Relaxed point defects in InNaO2 (R-3m)

Each is one defect in a periodic cell, named by the atoms that it adds and removes. Nearby atoms may have rearranged, and its site needn't be the most stable one. Unless it was free, the lattice is the bulk crystal's, which may come from another functional.

Cd in place of one In atom (CdIn14Na15O30, charge -1), relaxed in r2SCAN:
60
Lattice="4.8613 -8.4199 0 -3.2408 -7.4844 5.4382 -8.1021 -0.9355 -5.4382" pbc="T T T"
O -6.481 -5.612 -4.276
O -4.957 -8.367 -4.22
O -8.107 -2.917 -4.218
Na -4.836 -10.278 -2.754
Na -1.639 -10.277 -2.757
Na -3.243 -7.507 -2.757
Na -6.501 -7.481 -2.716
Na -8.108 -4.696 -2.716
Na -4.866 -4.683 -2.725
Na -3.259 -1.877 -2.727
O -4.852 -12.148 -1.168
O -6.467 -9.354 -1.167
O -3.237 -9.35 -1.176
O -0.012 -9.355 -1.172
O -8.091 -6.541 -1.182
O -4.856 -6.547 -1.174
O -1.622 -6.547 -1.179
O 1.614 -6.541 -1.193
O -3.247 -3.754 -1.173
O -0.001 -3.75 -1.194
O -6.477 -3.741 -1.174
O -1.716 -0.991 -1.228
In -4.87 -14.045 0.002
In -6.485 -11.227 -0.002
In -3.241 -11.223 -0.004
In 0.003 -11.223 -0.007
In -8.119 -8.421 0
In -4.863 -8.42 -0.002
In -1.618 -8.416 -0.005
In 1.639 -8.416 -0.007
In -6.484 -5.614 0.002
In -3.24 -5.613 -0.003
In 0.005 -5.608 -0.004
In -1.611 -2.793 -0.006
O -4.765 -15.848 1.222
O -6.48 -13.084 1.188
O -3.234 -13.082 1.168
O -0.004 -13.097 1.17
O -8.094 -10.295 1.186
O -4.858 -10.288 1.172
O -1.624 -10.289 1.166
O 1.61 -10.296 1.176
O -6.469 -7.482 1.166
O -3.244 -7.485 1.168
O -0.013 -7.482 1.16
O -1.629 -4.69 1.161
Na -3.223 -14.958 2.722
Na -4.861 -12.16 2.716
Na -1.613 -12.15 2.72
Na 1.628 -12.141 2.711
Na 0.019 -9.354 2.709
Na -3.247 -9.331 2.748
Na -4.845 -6.558 2.746
Na -1.644 -6.558 2.745
O 1.626 -13.921 4.211
O -1.523 -8.471 4.212
O 0.001 -11.224 4.27
In 0.011 -13.11 5.435
In -1.63 -10.275 5.435
Cd -3.24 -7.483 5.433

Cd in place of one In atom (CdIn14Na15O30, charge +1, atomic moments summing to 1.8 μB), loosely relaxed in r2SCAN:
60
Lattice="4.8613 -8.4199 0 -3.2408 -7.4844 5.4382 -8.1021 -0.9355 -5.4382" pbc="T T T"
O -4.875 -8.409 -4.267
O -6.488 -5.614 -4.259
O -8.102 -2.82 -4.268
Na -4.859 -10.289 -2.722
Na -1.62 -10.292 -2.719
Na -6.511 -7.468 -2.695
Na -3.24 -7.478 -2.716
Na -8.105 -4.707 -2.694
Na -4.861 -4.678 -2.718
O -4.861 -12.161 -1.181
O -6.483 -9.351 -1.183
O -3.24 -9.354 -1.18
O 0.004 -9.351 -1.186
O -8.113 -6.555 -1.155
O -4.866 -6.551 -1.176
O -1.616 -6.547 -1.173
O 1.635 -6.544 -1.16
O -6.488 -3.744 -1.177
O -3.241 -3.739 -1.183
O 0.006 -3.731 -1.163
O -1.633 -0.94 -1.183
In -8.113 -14.01 -0.001
In -4.845 -14.006 0.004
In -6.474 -11.221 -0.005
In -3.236 -11.219 -0.001
In -0.007 -11.229 -0.01
In -8.076 -8.42 0.001
In -4.854 -8.417 -0.003
In -1.627 -8.419 -0.004
In 1.595 -8.417 -0.008
In -6.474 -5.608 0.003
In -3.246 -5.618 -0.006
In -0.007 -5.615 -0.002
In -1.634 -2.83 -0.01
O 1.632 -10.282 1.148
O -4.849 -15.897 1.175
O -6.487 -13.105 1.156
O -3.239 -13.097 1.177
O 0.007 -13.092 1.17
O -8.116 -10.293 1.153
O -4.864 -10.288 1.166
O -1.615 -10.285 1.169
O -6.485 -7.485 1.179
O -3.241 -7.482 1.174
O 0.002 -7.485 1.176
O -1.621 -4.675 1.173
Na -3.214 -14.945 2.738
Na -4.861 -12.16 2.717
Na -1.62 -12.157 2.713
Na 1.623 -12.13 2.687
Na -6.509 -9.376 2.691
Na -3.241 -9.359 2.711
Na 0.029 -9.369 2.689
Na -4.861 -6.542 2.713
Na -1.622 -6.547 2.716
O 1.621 -14.016 4.261
O 0.008 -11.222 4.252
O -1.605 -8.427 4.26
In -1.609 -10.311 5.432
Cd -3.24 -7.483 5.434

Cd in place of one In atom (CdIn14Na15O30, atomic moments summing to 0.9 μB), loosely relaxed in r2SCAN:
60
Lattice="4.8613 -8.4199 0 -3.2408 -7.4844 5.4382 -8.1021 -0.9355 -5.4382" pbc="T T T"
O -6.478 -5.622 -4.264
O -4.905 -8.391 -4.247
O -8.101 -2.872 -4.239
Na -4.848 -10.287 -2.733
Na -1.629 -10.278 -2.735
Na -6.498 -7.48 -2.706
Na -3.231 -7.487 -2.73
Na -8.107 -4.697 -2.707
Na -4.862 -4.679 -2.719
Na -3.258 -1.881 -2.731
O -4.86 -12.157 -1.172
O -6.485 -9.351 -1.174
O -3.242 -9.351 -1.175
O -0.008 -9.354 -1.179
O -8.101 -6.55 -1.174
O -4.86 -6.55 -1.175
O -1.617 -6.546 -1.173
O 1.627 -6.542 -1.173
O -6.481 -3.741 -1.176
O -3.244 -3.748 -1.177
O 0.007 -3.743 -1.177
O -1.681 -0.97 -1.213
In -4.858 -14.033 0.005
In -6.48 -11.224 -0.002
In -3.24 -11.223 -0.003
In -0.001 -11.225 -0.007
In -8.099 -8.41 0.014
In -4.861 -8.419 -0.001
In -1.62 -8.418 -0.005
In 1.619 -8.427 -0.021
In -6.482 -5.611 0
In -3.241 -5.613 -0.003
In -0.001 -5.613 -0.004
In -1.623 -2.803 -0.013
In 1.618 -2.813 0.005
O -4.799 -15.866 1.205
O -6.488 -13.094 1.172
O -3.237 -13.088 1.171
O -0.001 -13.095 1.169
O -8.107 -10.294 1.168
O -4.864 -10.29 1.167
O -1.621 -10.287 1.168
O 1.62 -10.287 1.167
O -6.473 -7.482 1.172
O -3.24 -7.485 1.169
O 0.004 -7.486 1.167
O -1.621 -4.68 1.165
Na -3.223 -14.954 2.725
Na -4.861 -12.16 2.717
Na -1.619 -12.156 2.714
Na 1.626 -12.139 2.7
Na 0.018 -9.357 2.7
Na -3.249 -9.349 2.725
Na -4.854 -6.555 2.726
Na -1.632 -6.55 2.726
O 1.62 -13.965 4.231
O -1.575 -8.446 4.241
O -0.002 -11.215 4.259
In 0.004 -13.088 5.426
Cd -3.24 -7.483 5.434
